Relaxed point defects in BaSr3Ti4O12 (I4mm)

Each is one defect in a periodic cell, named by the atoms that it adds and removes. Nearby atoms may have rearranged, and its site needn't be the most stable one. Unless it was free, the lattice is the bulk crystal's, which may come from another functional.

Bi in place of one Ti atom (Ba4BiO48Sr12Ti15, charge +1), loosely relaxed in HSE06:
80
Lattice="-7.8444 7.8444 0 7.8444 7.8444 0 0 7.8444 -7.9272" pbc="T T T"
Ba 0.019 7.848 -7.905
Sr -3.853 11.826 -7.857
Sr 0.036 11.781 -7.917
Sr -3.873 15.688 -7.926
Ba -0.007 15.673 -7.881
Sr 4.025 15.654 -7.899
O -5.778 17.598 -7.866
Sr -3.885 19.625 -7.916
Sr -0.004 19.69 -7.861
O -2.015 13.738 -7.838
O 5.841 13.732 -7.838
O -5.857 13.819 -7.827
O 1.989 13.797 -7.847
O 2.133 17.519 -7.806
O -2.109 17.647 -7.821
O 5.76 17.655 -7.841
Ti -1.908 9.818 -5.996
O -0.036 9.842 -5.986
Ti 2.029 9.796 -5.988
O 1.943 11.787 -5.988
Ti -5.826 13.734 -5.977
Ti -1.915 13.739 -5.971
Ti 2.018 13.726 -5.991
Ti 5.925 13.732 -5.967
Ti -1.908 17.664 -5.985
O -0.022 17.686 -5.957
O 1.939 19.608 -5.968
O -0.028 5.868 -5.878
O -1.975 11.775 -5.899
O 5.869 11.777 -5.901
O -0.026 13.712 -5.881
O -3.941 13.759 -5.874
O 3.902 13.768 -5.875
Ti 2.031 17.634 -5.869
O -1.984 7.85 -5.848
O 1.937 7.856 -5.781
O -3.945 9.775 -5.773
O 3.889 9.777 -5.792
O -1.98 15.692 -5.839
O 1.928 15.695 -5.755
Sr -3.868 7.823 -3.974
Sr -0.005 7.801 -4.036
O 1.75 9.948 -3.973
Sr -0.025 11.817 -4.045
Ba 3.957 11.785 -3.958
Sr -3.839 15.644 -3.996
Sr 0.018 15.678 -3.981
Sr 0.02 19.622 -3.998
O 1.905 5.794 -3.884
O -1.941 5.897 -3.879
O -1.859 9.814 -3.863
O -5.996 9.879 -3.886
Ba -3.896 11.779 -3.946
O -1.939 13.741 -3.881
O 1.911 13.669 -3.867
O -1.836 17.666 -3.879
O 1.755 7.779 -2.085
O 3.98 9.597 -2.072
Ti 2.018 5.84 -2.023
Ti -1.896 5.86 -2.006
O -3.944 9.711 -1.995
Ti -5.852 9.814 -1.989
Ti -1.984 9.794 -2.024
Ti 5.973 9.802 -2.027
Ti -1.885 13.711 -2.007
Ti 2.023 13.799 -2.023
O 1.866 15.712 -2.009
O -0.041 5.744 -1.895
O -3.944 6.031 -1.932
O 3.88 6.008 -1.927
O -1.899 7.87 -1.937
Bi 1.956 9.815 -1.943
O -2.092 11.79 -1.871
O 5.765 11.769 -1.87
O -0.017 13.62 -1.906
O -1.87 15.691 -1.937
O 0 2.084 -1.841
O 2.031 3.917 -1.823
O -0.083 10.016 -1.73
O 2.107 11.849 -1.722

Bi in place of one Ti atom (Ba4BiO48Sr12Ti15, atomic moments summing to 1 μB), relaxed in HSE06:
80
Lattice="-7.8444 7.8444 0 7.8444 7.8444 0 0 7.8444 -7.9272" pbc="T T T"
Ba 0.024 7.857 -7.913
Sr 0.051 11.774 -7.918
Ba -0.002 15.68 -7.889
Sr 4.038 15.656 -7.909
O -5.772 17.578 -7.867
Sr -3.898 19.619 -7.918
Sr 0.007 19.705 -7.858
Sr -3.852 11.83 -7.845
O -2.023 13.741 -7.841
O 5.838 13.727 -7.839
O 2.006 13.832 -7.848
O -5.846 13.867 -7.813
O -2.147 17.636 -7.81
O 5.731 17.65 -7.836
O 2.168 17.473 -7.734
Ti -1.911 9.82 -5.996
O -0.052 9.845 -6.034
Ti 2.035 9.79 -5.966
O 1.959 11.803 -6.034
Ti -5.825 13.734 -5.971
Ti -1.915 13.745 -5.975
Ti 2.019 13.729 -5.991
Ti 5.921 13.734 -5.967
Ti -1.906 17.666 -5.985
O -0.023 17.692 -5.981
O 1.948 19.613 -5.992
O -0.027 5.866 -5.885
O -1.979 11.778 -5.903
O 5.864 11.777 -5.904
O -0.024 13.707 -5.894
O -3.934 13.76 -5.868
O 3.909 13.772 -5.866
Ti 2.04 17.628 -5.876
O -1.981 7.844 -5.847
O 1.939 7.853 -5.757
O 3.895 9.77 -5.765
O -1.973 15.689 -5.834
O -3.935 9.77 -5.727
O 1.924 15.686 -5.71
O 1.686 9.993 -4.066
Sr -0.039 11.827 -4.057
Sr -3.875 7.831 -3.961
Sr -0.009 7.808 -4.047
Sr -7.821 11.777 -3.994
Ba 3.95 11.783 -3.954
Sr -3.826 15.632 -3.997
Sr 0.024 15.693 -3.971
O -1.932 5.888 -3.886
O -1.833 9.818 -3.869
O -6.026 9.903 -3.871
Ba -3.905 11.772 -3.937
O -5.943 13.598 -3.899
O 1.904 13.638 -3.872
O -1.931 13.731 -3.891
O -1.798 17.675 -3.888
O 1.689 7.706 -2.123
O 4.061 9.515 -2.089
Ti -1.899 5.884 -2.008
Ti 2.014 5.851 -2.029
O -3.931 6.066 -1.952
O -1.871 7.853 -1.95
O -3.95 9.684 -2.002
Ti -5.86 9.818 -1.981
Ti -1.977 9.82 -2.024
Bi 1.963 9.818 -1.96
Ti 5.958 9.828 -2.032
Ti -1.885 13.729 -2.01
Ti 2.021 13.788 -2.023
O 1.845 15.714 -2.026
O -0.052 5.692 -1.887
O 3.886 6.033 -1.943
O -2.134 11.79 -1.875
O 5.734 11.758 -1.87
O -0.017 13.587 -1.905
O -1.816 15.661 -1.949
O 0.003 2.097 -1.806
O 2.052 3.911 -1.798
O -0.156 10.045 -1.665
O 2.141 11.926 -1.651
Sr -3.883 7.854 -0.015

Bi in place of one Ti atom (Ba4BiO48Sr12Ti15, charge -1), relaxed in HSE06:
80
Lattice="-7.8444 7.8444 0 7.8444 7.8444 0 0 7.8444 -7.9272" pbc="T T T"
Ba 0.029 7.866 -7.919
Sr 0.067 11.764 -7.918
Ba 0.001 15.687 -7.895
Sr 4.045 15.655 -7.917
O -5.762 17.562 -7.875
Sr -3.91 19.612 -7.922
Sr -3.851 11.828 -7.829
O -2.027 13.748 -7.844
O 5.84 13.725 -7.84
O -5.842 13.913 -7.799
O 2.015 13.863 -7.849
O -2.191 17.63 -7.795
O 5.702 17.65 -7.835
Sr 0.021 19.717 -7.849
O 2.196 17.433 -7.681
O -0.069 9.845 -6.09
O 1.978 11.816 -6.078
Ti -1.912 9.821 -5.996
Ti -5.823 13.736 -5.963
Ti -1.914 13.748 -5.977
Ti 2.022 13.729 -5.989
Ti 5.917 13.734 -5.965
Ti -1.909 17.667 -5.983
O -0.026 17.695 -6.004
O 1.955 19.618 -6.015
O -0.028 5.867 -5.886
Ti 2.04 9.784 -5.947
O -1.981 11.783 -5.91
O 5.859 11.78 -5.908
O -0.021 13.706 -5.907
O -3.927 13.761 -5.868
O 3.915 13.776 -5.862
Ti 2.045 17.622 -5.874
O -1.981 7.841 -5.848
O -1.966 15.686 -5.832
O 1.945 7.848 -5.734
O -3.926 9.77 -5.689
O 3.902 9.765 -5.733
O 1.923 15.678 -5.673
O 1.617 10.027 -4.157
Sr -0.016 7.812 -4.056
Sr -0.057 11.841 -4.067
Sr -7.819 11.772 -3.988
Sr -3.813 15.619 -3.995
Sr 0.029 15.701 -3.96
O -1.927 5.881 -3.892
Sr -3.881 7.833 -3.949
O -1.801 9.824 -3.876
O -6.05 9.922 -3.861
Ba -3.908 11.767 -3.924
Ba 3.941 11.783 -3.948
O -5.939 13.565 -3.911
O 1.9 13.612 -3.881
O -1.927 13.728 -3.9
O -1.764 17.686 -3.898
O 1.633 7.645 -2.149
O 4.136 9.449 -2.098
Ti -1.905 5.88 -2.01
Ti 2.012 5.858 -2.031
O -3.919 6.107 -1.967
O 3.892 6.062 -1.952
O -1.848 7.849 -1.959
O -3.954 9.666 -2.016
Ti -5.87 9.817 -1.969
Ti -1.974 9.821 -2.023
Bi 1.962 9.825 -1.974
Ti 5.945 9.827 -2.038
Ti -1.884 13.728 -2.011
Ti 2.021 13.78 -2.02
O -1.758 15.641 -1.958
O 1.825 15.722 -2.044
O -0.064 5.649 -1.885
O -2.165 11.801 -1.879
O 5.704 11.761 -1.872
O -0.015 13.555 -1.908
O 0.011 2.113 -1.776
O 2.07 3.907 -1.78
O -0.221 10.065 -1.594
O 2.172 12.001 -1.592
Sr -3.893 7.861 -0.03
